Relaxed structures from a DFT study of the ligand transfer F* + AlH(CH3)2 → H* + AlF(CH3)2, which hands H to a top Hf atom (originally bonded to 5 F and 3 O) on fluorinated monoclinic HfO2(-111), with 18.3 F per nm²

They can include metastable forms and reference structures, such as a clean host or a free molecule. Learned potentials proposed many of the starting structures, and made any amorphous part.

A slab (AlC2F48H7Hf36O48), relaxed in r2SCAN+rVV10 with the first 48 atoms held:
142
Lattice="11.8704 0 0 -4.9449 11.0328 0 0 0 27.5" pbc="T T F"
F 9.338 1.95 6.002
F 3.736 5.632 6
F -1.868 9.308 6
F 6.496 1.331 6.55
F 0.893 5.012 6.549
F 7.156 8.689 6.55
F 2.478 2.904 6.79
F 8.741 6.584 6.793
F 3.136 10.257 6.793
F -0.059 2.375 6.91
F 6.208 6.051 6.912
F 0.603 9.726 6.913
F 7.902 3.656 7.112
F 2.297 7.333 7.113
F -3.308 11.009 7.113
F 10.588 0.273 7.436
F 4.982 3.952 7.436
F -0.624 7.63 7.437
O 4.238 0.622 7.831
Hf 9.644 2.478 7.787
O -1.368 4.301 7.831
Hf 4.039 6.155 7.787
O 4.898 7.978 7.832
Hf -1.566 9.832 7.786
Hf 6.326 0.195 8.047
Hf 0.721 3.875 8.045
Hf 6.986 7.552 8.046
Hf 3.796 2.488 8.232
Hf -1.809 6.166 8.234
Hf 4.457 9.844 8.233
F 8.348 0.873 8.5
F 2.743 4.551 8.499
F -2.862 8.229 8.502
Hf 0.484 0.349 8.714
Hf 6.749 4.027 8.713
Hf 1.143 7.705 8.713
F 1.806 2.053 8.871
O 5.873 2.157 8.941
F 8.072 5.729 8.873
O 0.267 5.835 8.941
F 2.467 9.407 8.875
O 6.533 9.512 8.942
O -0.677 2.062 9.205
O 5.588 5.74 9.205
O -0.017 9.419 9.206
O 8.494 3.226 9.455
O 2.889 6.904 9.455
O -2.716 10.583 9.456
O 3.815 2.909 10.176
O -1.792 6.598 10.165
O 4.472 10.271 10.185
O 6.619 0.216 10.515
O 0.999 3.878 10.48
O 7.257 7.561 10.489
O 0.207 0.254 10.821
O 6.484 3.923 10.819
O 0.873 7.611 10.817
Hf 5.488 1.979 11.111
Hf -0.096 5.651 11.085
Hf 6.153 9.338 11.13
O 4.205 0.423 11.252
Hf -0.284 2.316 11.295
O -1.401 4.103 11.253
Hf 5.972 5.992 11.285
O 4.869 7.77 11.277
Hf 0.379 9.682 11.305
O 9.63 1.688 11.543
Hf 8.543 3.48 11.484
O 4.025 5.357 11.514
Hf 2.921 7.139 11.509
Hf -2.68 10.825 11.514
O -1.564 9.044 11.55
Hf 2.759 3.802 11.731
Hf -2.86 7.494 11.707
Hf 8.383 0.101 11.752
O 1.768 1.849 11.979
O 8.03 5.529 11.982
O 2.429 9.201 12
O 1.63 5.572 12.329
O -3.955 9.265 12.332
O 7.256 1.908 12.382
O -1.184 6.526 12.626
O 4.459 2.864 12.669
O 5.072 10.184 12.697
O -0.238 2.623 13.331
O 5.988 6.197 13.342
O 0.443 10.017 13.347
O 2.636 0.051 13.614
O 8.852 3.69 13.602
O 3.257 7.328 13.583
O -3.234 7.297 13.844
F 0.169 0.081 13.948
O 2.367 3.632 13.858
F 0.786 7.454 13.903
O 3.035 10.969 13.94
Hf 1.485 1.777 14.064
F 6.42 3.714 14.148
Hf 7.738 5.454 14.07
Hf 2.155 9.097 14.081
F -0.115 4.927 14.302
F 6.236 8.542 14.341
F 5.554 1.34 14.491
Hf 7.664 1.95 14.531
Hf -1.179 6.972 14.564
Hf 4.391 3.317 14.675
Hf 1.915 5.631 14.713
Hf 5.169 10.641 14.735
O 9.677 1.525 14.794
Hf -3.627 9.267 14.763
O -1.528 8.86 14.878
Hf -1.381 3.352 15.044
O 3.969 5.212 14.96
Hf 4.859 6.996 15.026
Hf -0.722 10.705 15.047
F 3.98 9.024 15.221
F -2.356 5.467 15.343
F 3.198 1.799 15.376
F 0.318 2.121 15.68
F 6.635 5.894 15.687
F 1.034 9.542 15.686
F 8.363 3.333 15.9
F 2.615 7.147 15.873
F 0.132 6.576 16.005
F 6.656 10.148 16.022
F -2.776 10.69 15.956
F 1.745 4.475 16.211
F 8.215 8.067 16.24
F 7.288 1.03 16.312
F 5.335 3.143 16.334
H 4.437 10.853 16.533
F 4.561 0.17 16.841
F -1.051 3.852 16.829
F 5.1 7.461 16.842
Al 8.264 0.317 17.722
H 2.556 8.881 17.823
H 10.033 2.066 18.435
C 2.411 9.786 18.416
H 1.334 9.961 18.488
H 8.41 2.701 18.624
C 9.015 1.796 18.726
H 2.777 9.568 19.423
H 9.044 1.544 19.79

A slab (AlC2F48H7Hf36O48), relaxed in r2SCAN+rVV10 with the first 48 atoms held:
142
Lattice="11.8704 0 0 -4.9449 11.0328 0 0 0 27.5" pbc="T T F"
F 9.338 1.95 6.002
F 3.736 5.632 6
F -1.868 9.308 6
F 6.496 1.331 6.55
F 0.893 5.012 6.549
F 7.156 8.689 6.55
F 2.478 2.904 6.79
F 8.741 6.584 6.793
F 3.136 10.257 6.793
F -0.059 2.375 6.91
F 6.208 6.051 6.912
F 0.603 9.726 6.913
F 7.902 3.656 7.112
F 2.297 7.333 7.113
F -3.308 11.009 7.113
F 10.588 0.273 7.436
F 4.982 3.952 7.436
F -0.624 7.63 7.437
O 4.238 0.622 7.831
Hf 9.644 2.478 7.787
O -1.368 4.301 7.831
Hf 4.039 6.155 7.787
O 4.898 7.978 7.832
Hf -1.566 9.832 7.786
Hf 6.326 0.195 8.047
Hf 0.721 3.875 8.045
Hf 6.986 7.552 8.046
Hf 3.796 2.488 8.232
Hf -1.809 6.166 8.234
Hf 4.457 9.844 8.233
F 8.348 0.873 8.5
F 2.743 4.551 8.499
F -2.862 8.229 8.502
Hf 0.484 0.349 8.714
Hf 6.749 4.027 8.713
Hf 1.143 7.705 8.713
F 1.806 2.053 8.871
O 5.873 2.157 8.941
F 8.072 5.729 8.873
O 0.267 5.835 8.941
F 2.467 9.407 8.875
O 6.533 9.512 8.942
O -0.677 2.062 9.205
O 5.588 5.74 9.205
O -0.017 9.419 9.206
O 8.494 3.226 9.455
O 2.889 6.904 9.455
O -2.716 10.583 9.456
O 3.813 2.92 10.164
O -1.794 6.594 10.185
O 4.476 10.265 10.177
O 6.605 0.201 10.479
O 0.992 3.884 10.488
O 7.279 7.571 10.516
O 0.219 0.245 10.819
O 6.478 3.933 10.817
O 0.867 7.609 10.821
Hf 5.51 1.973 11.084
Hf -0.113 5.661 11.129
Hf 6.149 9.334 11.112
O 4.864 7.778 11.248
O 4.205 0.425 11.254
Hf -0.293 2.314 11.287
O -1.397 4.092 11.277
Hf 5.983 6.005 11.302
Hf 0.376 9.671 11.294
O 9.632 1.679 11.516
Hf 8.527 3.46 11.509
O 4.041 5.366 11.55
Hf 2.925 7.147 11.513
O -1.579 9.044 11.543
Hf -2.667 10.835 11.485
Hf 8.364 0.125 11.732
Hf 2.745 3.816 11.706
Hf -2.826 7.459 11.752
O 1.765 1.851 11.982
O 8.036 5.523 11.996
O 2.428 9.204 11.978
O 7.236 1.894 12.329
O 1.65 5.587 12.333
O -3.954 9.264 12.384
O 4.422 2.849 12.625
O -1.195 6.506 12.696
O 5.119 10.214 12.671
O -0.277 2.522 13.343
O 6.048 6.342 13.342
O 0.423 9.978 13.331
O 2.587 0.012 13.602
O 8.862 3.652 13.584
O 3.296 7.407 13.612
O 2.372 3.618 13.843
F 6.394 3.778 13.9
O -3.231 7.294 13.942
F 0.829 7.436 13.947
O 3.028 10.987 13.859
F 0.155 0.035 14.145
Hf 1.472 1.777 14.072
Hf 7.763 5.422 14.073
Hf 2.147 9.132 14.064
F 5.493 1.249 14.301
F -0.032 4.866 14.341
F 6.22 8.692 14.496
Hf -3.547 9.305 14.539
Hf 4.429 3.294 14.561
Hf 7.523 1.954 14.717
Hf -1.095 6.963 14.736
Hf 5.053 10.671 14.676
Hf 1.978 5.588 14.759
O -1.533 8.882 14.795
O 4.077 5.182 14.873
O 9.578 1.533 14.959
Hf -1.408 3.32 15.031
Hf 4.883 7.027 15.043
Hf -0.719 10.707 15.041
F -2.289 5.349 15.223
F 3.253 1.79 15.342
F 3.861 9.151 15.375
F 0.368 2.214 15.688
F 6.634 5.852 15.675
F 0.979 9.476 15.679
F 8.238 3.459 15.884
F -2.852 10.697 15.897
F 5.748 2.899 16
F 0.391 6.471 16.021
F 2.83 7.01 15.954
F 7.353 0.793 16.212
F 1.949 4.388 16.237
F 7.961 8.384 16.331
F 6.001 10.493 16.332
H -1.82 7.182 16.528
F 4.553 0.172 16.827
F -1.148 3.799 16.841
F 5.23 7.517 16.837
Al -2.92 7.668 17.734
H 7.362 5.611 17.89
H -2.092 10.074 18.27
C 8.153 6.069 18.481
H 8.926 5.308 18.634
C -2.124 9.103 18.763
H -1.095 8.853 19.041
H 7.731 6.297 19.464
H -2.676 9.232 19.7

A slab (F47HHf36O48), relaxed in r2SCAN+rVV10 with the first 48 atoms held:
132
Lattice="11.8704 0 0 -4.9449 11.0328 0 0 0 27.5" pbc="T T F"
F 9.338 1.95 6.002
F 3.736 5.632 6
F -1.868 9.308 6
F 6.496 1.331 6.55
F 0.893 5.012 6.549
F 7.156 8.689 6.55
F 2.478 2.904 6.79
F 8.741 6.584 6.793
F 3.136 10.257 6.793
F -0.059 2.375 6.91
F 6.208 6.051 6.912
F 0.603 9.726 6.913
F 7.902 3.656 7.112
F 2.297 7.333 7.113
F -3.308 11.009 7.113
F 10.588 0.273 7.436
F 4.982 3.952 7.436
F -0.624 7.63 7.437
O 4.238 0.622 7.831
Hf 9.644 2.478 7.787
O -1.368 4.301 7.831
Hf 4.039 6.155 7.787
O 4.898 7.978 7.832
Hf -1.566 9.832 7.786
Hf 6.326 0.195 8.047
Hf 0.721 3.875 8.045
Hf 6.986 7.552 8.046
Hf 3.796 2.488 8.232
Hf -1.809 6.166 8.234
Hf 4.457 9.844 8.233
F 8.348 0.873 8.5
F 2.743 4.551 8.499
F -2.862 8.229 8.502
Hf 0.484 0.349 8.714
Hf 6.749 4.027 8.713
Hf 1.143 7.705 8.713
F 1.806 2.053 8.871
O 5.873 2.157 8.941
F 8.072 5.729 8.873
O 0.267 5.835 8.941
F 2.467 9.407 8.875
O 6.533 9.512 8.942
O -0.677 2.062 9.205
O 5.588 5.74 9.205
O -0.017 9.419 9.206
O 8.494 3.226 9.455
O 2.889 6.904 9.455
O -2.716 10.583 9.456
O 3.811 2.914 10.169
O -1.796 6.591 10.17
O 4.469 10.267 10.18
O 6.602 0.203 10.49
O 1 3.872 10.474
O 7.264 7.563 10.493
O 0.216 0.248 10.82
O 6.476 3.931 10.816
O 0.872 7.611 10.815
Hf 5.505 1.971 11.089
Hf -0.094 5.647 11.081
Hf 6.146 9.338 11.115
O 4.207 0.419 11.269
Hf -0.293 2.307 11.286
O -1.387 4.096 11.26
Hf 5.982 5.993 11.319
O 4.87 7.776 11.269
Hf 0.369 9.666 11.302
O 9.628 1.687 11.521
Hf 8.526 3.475 11.5
Hf 2.928 7.149 11.515
O -1.587 9.035 11.537
Hf -2.676 10.824 11.507
O 4.039 5.36 11.559
Hf 8.354 0.131 11.74
Hf 2.74 3.807 11.713
Hf -2.869 7.468 11.714
O 1.763 1.846 12.001
O 8.033 5.525 12.003
O 2.423 9.208 11.996
O 7.24 1.908 12.342
O 1.644 5.582 12.315
O -3.969 9.254 12.365
O 4.417 2.851 12.634
O -1.167 6.536 12.624
O 5.102 10.239 12.671
O -0.272 2.516 13.342
O 6.052 6.306 13.367
O 0.393 9.915 13.352
O 2.625 0.018 13.613
O 8.929 3.708 13.557
O 3.306 7.398 13.605
O 2.359 3.622 13.859
F 6.399 3.769 13.888
O -3.216 7.275 13.883
O 3.003 10.996 13.884
F 0.828 7.403 13.955
F 0.157 0.031 14.108
Hf 1.48 1.753 14.096
Hf 7.785 5.403 14.135
Hf 2.142 9.109 14.088
F 5.482 1.227 14.32
F -0.073 4.9 14.267
F 6.168 8.679 14.443
Hf 4.42 3.303 14.563
Hf -1.179 6.918 14.561
Hf 7.491 1.957 14.742
Hf -3.609 9.259 14.665
Hf 5.047 10.7 14.66
Hf 1.933 5.6 14.758
O 4.019 5.184 14.94
O 9.544 1.569 14.999
Hf -1.409 3.353 14.966
Hf 4.877 7.017 15.034
O -1.567 8.816 14.953
Hf -0.744 10.657 15.054
H -2.298 5.462 15.162
F 3.245 1.824 15.368
F 3.875 9.169 15.37
F 0.337 2.234 15.69
F 6.622 5.857 15.706
F 1.005 9.518 15.7
F 8.19 3.645 15.772
F 2.671 7.091 15.905
F -2.901 10.731 15.905
F 5.76 2.906 15.992
F 0.117 6.507 16.022
F 7.966 8.247 16.236
F 7.348 0.858 16.271
F 1.786 4.461 16.258
F 6.07 10.459 16.268
F -1.212 3.981 16.737
F 4.504 0.165 16.833
F 5.112 7.466 16.847
